Relaxed structures: Fddd TiSi2(010) on Cmcm Pd3Te2(110)

8 cells of TiSi2(010) on 3 of Pd3Te2(110), with [30-1] along [001]; the film is strained by +2.2% and −4.6% in the plane and +0.4% along its normal. The learned potential PET-MAD placed the film on the substrate, for up to three pairs of terminations. DFT then relaxed up to 6 Å on each side of the interface, with the rest of the substrate held and the rest of the film rigid, and the same atoms of each slab alone.

The interface (72 Pd, 96 Si, 48 Te and 48 Ti atoms), relaxed in r2SCAN+rVV10:
264
Lattice="0 7.9694 0 -19.9036 0 0 0 0 40.32" pbc="T T F"
Te -15.665 0.084 7.045
Te -9.031 0.084 7.045
Te -2.396 0.084 7.045
Te -15.672 3.902 7.044
Te -9.037 3.902 7.044
Te -2.403 3.902 7.044
Te -19.006 5.984 7.551
Te -12.371 5.984 7.551
Te -5.736 5.984 7.551
Pd -17.986 0.441 8.294
Pd -11.352 0.441 8.294
Pd -4.717 0.441 8.294
Pd -17.989 3.556 8.303
Pd -11.354 3.556 8.303
Pd -4.72 3.556 8.303
Pd -16.464 5.978 8.526
Pd -9.83 5.978 8.526
Pd -3.195 5.978 8.526
Pd -15.641 1.996 8.902
Pd -9.007 1.996 8.902
Pd -2.372 1.996 8.902
Pd -14.028 4.536 9.145
Pd -7.394 4.536 9.145
Pd -0.759 4.536 9.145
Pd -14.028 7.427 9.158
Pd -7.394 7.427 9.158
Pd -0.759 7.427 9.158
Te -19.685 1.993 9.575
Te -13.051 1.993 9.575
Te -6.416 1.993 9.575
Te -16.488 4.016 10.65
Te -9.853 4.016 10.65
Te -3.219 4.016 10.65
Te -16.485 7.94 10.649
Te -9.851 7.94 10.649
Te -3.216 7.94 10.649
Te -13.398 5.975 11.452
Te -6.763 5.975 11.452
Te -0.128 5.975 11.452
Pd -19.039 0.537 11.816
Pd -12.404 0.537 11.816
Pd -5.77 0.537 11.816
Pd -19.035 3.444 11.818
Pd -12.4 3.444 11.818
Pd -5.766 3.444 11.818
Pd -17.478 5.977 12.325
Pd -10.844 5.977 12.325
Pd -4.209 5.977 12.325
Pd -16.671 1.992 12.572
Pd -10.037 1.992 12.572
Pd -3.402 1.992 12.572
Pd -15.091 4.525 13.054
Pd -8.456 4.525 13.054
Pd -1.822 4.525 13.054
Pd -15.091 7.429 13.054
Pd -8.456 7.429 13.054
Pd -1.822 7.429 13.054
Te -14.147 1.992 13.342
Te -7.512 1.992 13.342
Te -0.878 1.992 13.342
Te -17.64 0 14.302
Te -11.006 0 14.302
Te -4.371 0 14.302
Te -17.64 3.985 14.302
Te -11.006 3.985 14.302
Te -4.371 3.985 14.302
Te -14.499 5.977 15.261
Te -7.865 5.977 15.261
Te -1.23 5.977 15.261
Pd -13.556 0.54 15.549
Pd -6.921 0.54 15.549
Pd -0.286 0.54 15.549
Pd -13.556 3.445 15.549
Pd -6.921 3.445 15.549
Pd -0.286 3.445 15.549
Pd -18.6 5.977 16.049
Pd -5.313 5.956 16.078
Pd -11.983 6.063 16.133
Pd -4.486 2.033 16.309
Pd -17.752 2.076 16.331
Pd -11.16 1.955 16.421
Pd -16.175 7.504 16.592
Pd -2.959 7.538 16.561
Pd -9.643 4.481 16.674
Pd -9.545 7.476 16.743
Pd -16.188 4.569 16.96
Pd -2.818 4.63 16.984
Te -1.91 2.063 17.131
Te -15.131 2.017 17.198
Te -8.554 1.996 17.195
Te -18.606 0.021 17.804
Te -5.552 0.1 17.791
Te -12.138 4.015 17.883
Te -5.308 3.996 17.935
Te -18.774 4.07 17.975
Te -11.912 7.965 18.181
Te -8.408 5.782 18.694
Te -15.328 6.396 18.876
Te -2.279 6.581 18.95
Pd -0.699 0.744 19.302
Pd -14.172 0.87 19.755
Pd -1.467 4.304 19.845
Pd -16.813 4.255 19.884
Pd -13.873 4.453 19.938
Pd -7.254 1.162 20.047
Pd -10.648 4.753 19.961
Pd -7.088 3.901 20.052
Pd -4.552 0.041 20.18
Pd -4.287 5.318 20.241
Pd -9.698 7.499 20.213
Te -16.727 1.727 20.293
Te -2.417 2.042 20.744
Te -9.52 2.484 20.735
Pd -19.805 6.571 20.827
Pd -12.443 6.832 20.762
Pd -19.317 2.634 20.886
Pd -12.215 2.567 20.932
Pd -4.902 2.631 20.942
Pd -6.924 6.514 20.931
Pd -17 6.73 20.906
Si -15.543 4.939 21.836
Si -18.437 0.418 21.939
Si -8.27 0.192 22.016
Si -13.299 0.761 21.994
Si -5.823 4.573 21.998
Si -0.656 4.65 22.001
Si -10.618 5.834 21.988
Si -3.443 7.333 22.069
Ti -5.784 0.593 22.537
Ti -0.943 0.595 22.526
Ti -18.103 4.581 22.476
Ti -13.139 4.608 22.469
Ti -8.358 4.578 22.474
Ti -3.258 4.593 22.528
Ti -15.779 0.634 22.566
Ti -10.778 0.565 22.572
Si -19.469 2.587 23.345
Si -14.515 2.641 23.372
Si -4.558 2.595 23.42
Si -6.997 6.513 23.437
Si -16.993 6.594 23.414
Si -9.545 2.592 23.487
Si -12.17 6.66 23.526
Si -12.03 2.586 23.629
Si -1.944 6.516 23.59
Si -19.458 6.537 23.657
Si -14.537 6.595 23.719
Si -7.046 2.61 23.767
Si -2.077 2.567 23.83
Si -17.008 2.589 23.854
Si -4.613 6.539 23.94
Si -9.442 6.575 23.904
Ti -8.279 0.62 24.64
Ti -15.764 4.592 24.648
Ti -10.795 4.587 24.625
Ti -18.253 0.588 24.651
Ti -13.273 0.632 24.701
Ti -3.312 0.584 24.684
Ti -5.802 4.556 24.703
Ti -0.81 4.554 24.675
Si -15.764 0.612 25.285
Si -10.778 0.604 25.301
Si -5.807 0.602 25.305
Si -0.828 0.591 25.299
Si -18.239 4.582 25.292
Si -13.267 4.585 25.271
Si -8.295 4.568 25.287
Si -3.301 4.565 25.292
Si -19.484 2.584 26.019
Si -14.523 2.61 25.992
Si -9.547 2.599 26.045
Si -4.553 2.583 26.043
Si -17.006 6.582 26.041
Si -7.052 6.575 26.049
Si -12.016 6.572 26.061
Si -2.073 6.565 26.085
Ti -17.003 2.596 26.603
Ti -12.032 2.594 26.592
Ti -7.049 2.593 26.594
Ti -2.063 2.586 26.605
Ti -19.482 6.574 26.6
Ti -14.516 6.581 26.579
Ti -9.537 6.574 26.602
Ti -4.557 6.575 26.612
Si -18.241 0.6 27.465
Si -13.265 0.6 27.465
Si -8.29 0.6 27.465
Si -3.314 0.6 27.465
Si -15.753 4.585 27.465
Si -10.777 4.585 27.465
Si -5.801 4.585 27.465
Si -0.826 4.585 27.465
Si -15.755 0.599 27.978
Si -10.78 0.599 27.978
Si -5.804 0.599 27.978
Si -0.828 0.599 27.978
Si -18.243 4.584 27.978
Si -13.268 4.584 27.978
Si -8.292 4.584 27.978
Si -3.316 4.584 27.978
Ti -19.488 2.592 28.802
Ti -14.512 2.592 28.802
Ti -9.536 2.592 28.802
Ti -4.56 2.592 28.802
Ti -17 6.577 28.802
Ti -12.024 6.577 28.802
Ti -7.048 6.577 28.802
Ti -2.072 6.577 28.802
Si -17.002 2.59 29.372
Si -12.026 2.59 29.372
Si -7.05 2.59 29.372
Si -2.075 2.59 29.372
Si -19.49 6.575 29.372
Si -14.514 6.575 29.372
Si -9.538 6.575 29.372
Si -4.562 6.575 29.372
Si -18.246 0.593 30.115
Si -13.27 0.593 30.115
Si -8.294 0.593 30.115
Si -3.318 0.593 30.115
Si -15.758 4.577 30.115
Si -10.782 4.577 30.115
Si -5.806 4.577 30.115
Si -0.83 4.577 30.115
Ti -15.752 0.592 30.744
Ti -10.776 0.592 30.744
Ti -5.8 0.592 30.744
Ti -0.825 0.592 30.744
Ti -18.24 4.576 30.744
Ti -13.264 4.576 30.744
Ti -8.288 4.576 30.744
Ti -3.312 4.576 30.744
Si -19.506 2.585 31.596
Si -14.53 2.585 31.596
Si -9.554 2.585 31.596
Si -4.578 2.585 31.596
Si -17.018 6.57 31.596
Si -12.042 6.57 31.596
Si -7.066 6.57 31.596
Si -2.09 6.57 31.596
Si -16.916 2.575 31.852
Si -11.94 2.575 31.852
Si -6.964 2.575 31.852
Si -1.989 2.575 31.852
Si -19.404 6.559 31.852
Si -14.428 6.559 31.852
Si -9.452 6.559 31.852
Si -4.476 6.559 31.852
Ti -18.265 0.628 32.883
Ti -13.289 0.628 32.883
Ti -8.313 0.628 32.883
Ti -3.337 0.628 32.883
Ti -15.777 4.613 32.883
Ti -10.801 4.613 32.883
Ti -5.825 4.613 32.883
Ti -0.849 4.613 32.883
Si -18.314 3.622 33.419
Si -13.338 3.622 33.419
Si -8.362 3.622 33.419
Si -3.386 3.622 33.419
Si -15.826 7.606 33.419
Si -10.85 7.606 33.419
Si -5.874 7.606 33.419
Si -0.898 7.606 33.419

The strained slab of Fddd TiSi2(010) alone (96 Si and 48 Ti atoms), relaxed in r2SCAN+rVV10:
144
Lattice="0 7.9694 0 -19.9036 0 0 0 0 25.6" pbc="T T F"
Si -18.358 0.357 7.15
Si -13.379 0.405 7.155
Si -8.404 0.379 7.152
Si -3.425 0.407 7.154
Si -15.869 4.376 7.154
Si -10.891 4.372 7.153
Si -5.915 4.383 7.154
Si -0.941 4.351 7.151
Ti -15.844 0.598 7.619
Ti -10.867 0.598 7.618
Ti -5.891 0.598 7.618
Ti -0.915 0.598 7.617
Ti -18.332 4.583 7.619
Ti -13.355 4.582 7.618
Ti -8.379 4.583 7.618
Ti -3.403 4.581 7.618
Si -19.498 2.55 8.428
Si -14.526 2.552 8.427
Si -9.549 2.551 8.426
Si -4.576 2.552 8.427
Si -17.01 6.533 8.43
Si -12.039 6.537 8.425
Si -7.061 6.535 8.428
Si -2.088 6.537 8.424
Si -4.591 6.602 8.75
Si -17.03 2.619 8.754
Si -12.056 2.616 8.752
Si -7.079 2.618 8.752
Si -2.106 2.614 8.756
Si -19.522 6.601 8.758
Si -14.542 6.602 8.751
Si -9.569 6.601 8.754
Ti -18.256 0.613 9.814
Ti -13.281 0.611 9.819
Ti -8.305 0.612 9.816
Ti -3.329 0.61 9.819
Ti -15.768 4.596 9.818
Ti -10.793 4.596 9.817
Ti -5.817 4.596 9.818
Ti -0.841 4.596 9.814
Si -15.774 0.598 10.353
Si -10.798 0.597 10.352
Si -5.822 0.597 10.352
Si -0.846 0.596 10.353
Si -18.262 4.582 10.354
Si -13.286 4.582 10.352
Si -8.31 4.582 10.353
Si -3.334 4.582 10.352
Si -19.506 2.594 11.101
Si -14.53 2.595 11.102
Si -9.554 2.594 11.102
Si -4.578 2.594 11.102
Si -17.018 6.579 11.102
Si -12.042 6.579 11.102
Si -7.066 6.579 11.102
Si -2.09 6.578 11.101
Ti -17.013 2.594 11.653
Ti -12.038 2.594 11.652
Ti -7.061 2.594 11.653
Ti -2.086 2.594 11.653
Ti -19.501 6.579 11.654
Ti -14.526 6.579 11.652
Ti -9.549 6.579 11.653
Ti -4.574 6.579 11.652
Si -18.254 0.602 12.546
Si -13.278 0.602 12.546
Si -8.303 0.602 12.546
Si -3.327 0.602 12.546
Si -15.766 4.587 12.546
Si -10.79 4.587 12.546
Si -5.814 4.587 12.546
Si -0.839 4.587 12.546
Si -15.768 0.601 13.059
Si -10.793 0.601 13.059
Si -5.817 0.601 13.059
Si -0.841 0.601 13.059
Si -18.256 4.586 13.059
Si -13.28 4.586 13.059
Si -8.305 4.586 13.059
Si -3.329 4.586 13.059
Ti -19.5 2.594 13.883
Ti -14.525 2.594 13.883
Ti -9.549 2.594 13.883
Ti -4.573 2.594 13.883
Ti -17.013 6.579 13.883
Ti -12.037 6.579 13.883
Ti -7.061 6.579 13.883
Ti -2.085 6.579 13.883
Si -17.015 2.592 14.452
Si -12.039 2.592 14.452
Si -7.063 2.592 14.452
Si -2.087 2.592 14.452
Si -19.503 6.577 14.452
Si -14.527 6.577 14.452
Si -9.551 6.577 14.452
Si -4.575 6.577 14.452
Si -18.259 0.595 15.195
Si -13.283 0.595 15.195
Si -8.307 0.595 15.195
Si -3.331 0.595 15.195
Si -15.771 4.58 15.195
Si -10.795 4.58 15.195
Si -5.819 4.58 15.195
Si -0.843 4.58 15.195
Ti -15.765 0.594 15.824
Ti -10.789 0.594 15.824
Ti -5.813 0.594 15.824
Ti -0.838 0.594 15.824
Ti -18.253 4.578 15.824
Ti -13.277 4.578 15.824
Ti -8.301 4.578 15.824
Ti -3.325 4.578 15.824
Si -19.519 2.587 16.677
Si -14.543 2.587 16.677
Si -9.567 2.587 16.677
Si -4.591 2.587 16.677
Si -17.031 6.572 16.677
Si -12.055 6.572 16.677
Si -7.079 6.572 16.677
Si -2.103 6.572 16.677
Si -16.929 2.577 16.932
Si -11.953 2.577 16.932
Si -6.977 2.577 16.932
Si -2.002 2.577 16.932
Si -19.417 6.561 16.932
Si -14.441 6.561 16.932
Si -9.465 6.561 16.932
Si -4.489 6.561 16.932
Ti -18.278 0.631 17.964
Ti -13.302 0.631 17.964
Ti -8.326 0.631 17.964
Ti -3.35 0.631 17.964
Ti -15.79 4.615 17.964
Ti -10.814 4.615 17.964
Ti -5.838 4.615 17.964
Ti -0.862 4.615 17.964
Si -18.327 3.624 18.5
Si -13.351 3.624 18.5
Si -8.375 3.624 18.5
Si -3.399 3.624 18.5
Si -15.839 7.608 18.5
Si -10.863 7.608 18.5
Si -5.887 7.608 18.5
Si -0.911 7.608 18.5

The interface (72 Pd, 96 Si, 48 Te and 48 Ti atoms), relaxed in r2SCAN+rVV10:
264
Lattice="0 7.9694 0 -19.9036 0 0 0 0 40.32" pbc="T T F"
Te -15.778 3.963 6.812
Te -9.143 3.963 6.812
Te -2.509 3.963 6.812
Te -19.016 6.099 7.331
Te -12.382 6.099 7.331
Te -5.747 6.099 7.331
Pd -18.084 3.646 8.098
Pd -11.45 3.646 8.098
Pd -4.815 3.646 8.098
Pd -18.087 0.475 8.213
Pd -11.452 0.475 8.213
Pd -4.817 0.475 8.213
Pd -16.512 6.048 8.32
Pd -9.878 6.048 8.32
Pd -3.243 6.048 8.32
Pd -15.77 2.029 8.64
Pd -9.136 2.029 8.64
Pd -2.501 2.029 8.64
Pd -14.101 4.633 8.884
Pd -7.466 4.633 8.884
Pd -0.832 4.633 8.884
Pd -14.079 7.473 8.998
Pd -7.444 7.473 8.998
Pd -0.81 7.473 8.998
Te -19.828 2.049 9.247
Te -13.194 2.049 9.247
Te -6.559 2.049 9.247
Te -16.465 7.944 10.229
Te -9.83 7.944 10.229
Te -3.196 7.944 10.229
Te -16.547 4.043 10.414
Te -9.912 4.043 10.414
Te -3.277 4.043 10.414
Te -13.415 5.976 11.175
Te -6.78 5.976 11.175
Te -0.146 5.976 11.175
Pd -19.057 0.562 11.485
Pd -12.423 0.562 11.485
Pd -5.788 0.562 11.485
Pd -19.071 3.447 11.508
Pd -12.437 3.447 11.508
Pd -5.802 3.447 11.508
Pd -17.522 6.01 12.041
Pd -10.887 6.01 12.041
Pd -4.253 6.01 12.041
Pd -16.671 1.992 12.254
Pd -10.037 1.992 12.254
Pd -3.402 1.992 12.254
Pd -15.091 4.525 12.736
Pd -8.456 4.525 12.736
Pd -1.822 4.525 12.736
Pd -15.091 7.429 12.736
Pd -8.456 7.429 12.736
Pd -1.822 7.429 12.736
Te -14.147 1.992 13.024
Te -7.512 1.992 13.024
Te -0.878 1.992 13.024
Te -17.64 0 13.983
Te -11.006 0 13.983
Te -4.371 0 13.983
Te -17.64 3.985 13.983
Te -11.006 3.985 13.983
Te -4.371 3.985 13.983
Te -14.499 5.977 14.942
Te -7.865 5.977 14.942
Te -1.23 5.977 14.942
Pd -13.556 0.54 15.231
Pd -6.921 0.54 15.231
Pd -0.286 0.54 15.231
Pd -13.556 3.445 15.231
Pd -6.921 3.445 15.231
Pd -0.286 3.445 15.231
Pd -18.626 5.984 15.707
Pd -11.985 5.966 15.707
Pd -5.354 5.952 15.673
Pd -11.185 2.041 15.939
Pd -4.529 1.992 15.908
Pd -17.815 1.983 15.968
Pd -16.316 4.512 16.303
Pd -9.575 4.486 16.293
Pd -9.582 7.412 16.36
Pd -2.979 7.39 16.462
Pd -3.023 4.528 16.582
Pd -16.196 7.351 16.613
Te -15.277 1.95 16.729
Te -8.629 1.987 16.692
Te -2.014 2.022 16.67
Te -12.039 0.025 17.455
Te -5.49 7.945 17.571
Te -18.696 0.001 17.65
Te -18.785 3.974 17.655
Te -5.534 3.951 17.672
Te -12.035 4.08 17.684
Pd -14.553 3.972 18.305
Te -8.928 5.717 18.543
Pd -8.062 0.307 18.64
Pd -1.342 0.354 18.605
Pd -14.313 0.425 18.798
Te -2.633 5.934 18.804
Pd -1.339 3.496 18.975
Te -15.864 6.182 19.064
Pd -6.398 5.888 19.346
Pd -5.922 1.918 19.582
Pd -18.96 1.953 19.604
Te -9.75 2.159 19.954
Pd -0.186 5.775 20.003
Te -3.294 1.907 20.118
Pd -13.421 5.732 20.158
Te -15.585 2.395 20.324
Pd -12.809 2.95 20.275
Pd -10.652 4.798 20.382
Pd -17.802 7.508 20.732
Pd -7.86 3.883 20.902
Pd -4.94 4.098 20.933
Te -12.696 0.097 20.989
Pd -17.636 3.963 20.986
Pd -10.066 7.613 21.006
Pd -4.704 7.629 21.018
Te -7.397 7.802 21.123
Te -0.625 0.207 21.164
Si -0.141 3.646 21.152
Si -6.323 2.469 22.077
Si -11.301 3.006 22.121
Si -14.02 4.667 22.105
Si -9.05 5.613 22.116
Si -18.756 5.777 22.102
Si -16.399 0.737 22.225
Si -3.848 5.766 22.215
Ti -18.783 1.76 22.586
Ti -6.421 5.775 22.647
Ti -8.884 1.825 22.679
Ti -13.9 1.913 22.71
Ti -3.924 1.851 22.721
Ti -11.534 5.785 22.715
Ti -1.379 5.812 22.685
Ti -16.3 5.912 22.671
Si -17.579 3.817 23.474
Si -10.138 7.779 23.512
Si -5.099 7.764 23.514
Si -7.691 3.848 23.624
Si -2.65 3.831 23.565
Si -0.208 3.719 23.704
Si -14.974 7.798 23.747
Si -0.203 7.832 23.764
Si -12.686 3.855 23.883
Si -10.094 3.847 24.009
Si -15.215 3.854 24.009
Si -5.109 3.87 23.955
Si -12.595 7.808 23.969
Si -7.636 7.803 24.03
Si -2.677 7.798 23.973
Si -17.657 7.782 24.126
Ti -16.366 1.828 24.82
Ti -11.39 1.838 24.795
Ti -6.394 1.84 24.774
Ti -18.876 5.763 24.779
Ti -8.907 5.836 24.839
Ti -1.446 1.832 24.884
Ti -13.885 5.837 24.877
Ti -3.924 5.82 24.921
Si -1.43 5.79 25.444
Si -18.859 1.84 25.474
Si -13.878 1.847 25.486
Si -8.889 1.83 25.455
Si -3.929 1.821 25.467
Si -16.386 5.822 25.485
Si -11.394 5.824 25.481
Si -6.421 5.83 25.459
Si -17.613 3.822 26.172
Si -7.655 3.825 26.21
Si -2.678 3.812 26.192
Si -15.139 7.824 26.236
Si -10.152 7.824 26.18
Si -5.181 7.819 26.212
Si -12.641 3.829 26.316
Si -0.196 7.8 26.261
Ti -15.134 3.827 26.798
Ti -10.145 3.823 26.777
Ti -5.172 3.83 26.775
Ti -0.192 3.816 26.785
Ti -17.615 7.813 26.82
Ti -12.639 7.811 26.785
Ti -7.66 7.81 26.787
Ti -2.685 7.806 26.774
Si -16.369 1.835 27.645
Si -11.393 1.835 27.645
Si -6.417 1.835 27.645
Si -1.441 1.835 27.645
Si -18.857 5.819 27.645
Si -13.881 5.819 27.645
Si -8.905 5.819 27.645
Si -3.929 5.819 27.645
Si -18.859 1.834 28.158
Si -13.883 1.834 28.158
Si -8.907 1.834 28.158
Si -3.931 1.834 28.158
Si -16.371 5.819 28.158
Si -11.395 5.819 28.158
Si -6.419 5.819 28.158
Si -1.443 5.819 28.158
Ti -17.615 3.827 28.982
Ti -12.639 3.827 28.982
Ti -7.663 3.827 28.982
Ti -2.687 3.827 28.982
Ti -15.127 7.812 28.982
Ti -10.151 7.812 28.982
Ti -5.175 7.812 28.982
Ti -0.199 7.812 28.982
Si -15.13 3.825 29.552
Si -10.154 3.825 29.552
Si -5.178 3.825 29.552
Si -0.202 3.825 29.552
Si -17.618 7.809 29.552
Si -12.642 7.809 29.552
Si -7.666 7.809 29.552
Si -2.69 7.809 29.552
Si -16.373 1.828 30.294
Si -11.398 1.828 30.294
Si -6.422 1.828 30.294
Si -1.446 1.828 30.294
Si -18.861 5.812 30.294
Si -13.885 5.812 30.294
Si -8.909 5.812 30.294
Si -3.934 5.812 30.294
Ti -18.855 1.827 30.924
Ti -13.88 1.827 30.924
Ti -8.904 1.827 30.924
Ti -3.928 1.827 30.924
Ti -16.368 5.811 30.924
Ti -11.392 5.811 30.924
Ti -6.416 5.811 30.924
Ti -1.44 5.811 30.924
Si -17.633 3.82 31.776
Si -12.657 3.82 31.776
Si -7.681 3.82 31.776
Si -2.705 3.82 31.776
Si -15.145 7.805 31.776
Si -10.169 7.805 31.776
Si -5.193 7.805 31.776
Si -0.217 7.805 31.776
Si -15.044 3.81 32.032
Si -10.068 3.81 32.032
Si -5.092 3.81 32.032
Si -0.116 3.81 32.032
Si -17.532 7.794 32.032
Si -12.556 7.794 32.032
Si -7.58 7.794 32.032
Si -2.604 7.794 32.032
Ti -16.392 1.863 33.063
Ti -11.416 1.863 33.063
Ti -6.44 1.863 33.063
Ti -1.465 1.863 33.063
Ti -18.88 5.848 33.063
Ti -13.904 5.848 33.063
Ti -8.928 5.848 33.063
Ti -3.953 5.848 33.063
Si -18.929 0.872 33.599
Si -13.953 0.872 33.599
Si -8.977 0.872 33.599
Si -4.001 0.872 33.599
Si -16.441 4.857 33.599
Si -11.465 4.857 33.599
Si -6.489 4.857 33.599
Si -1.513 4.857 33.599
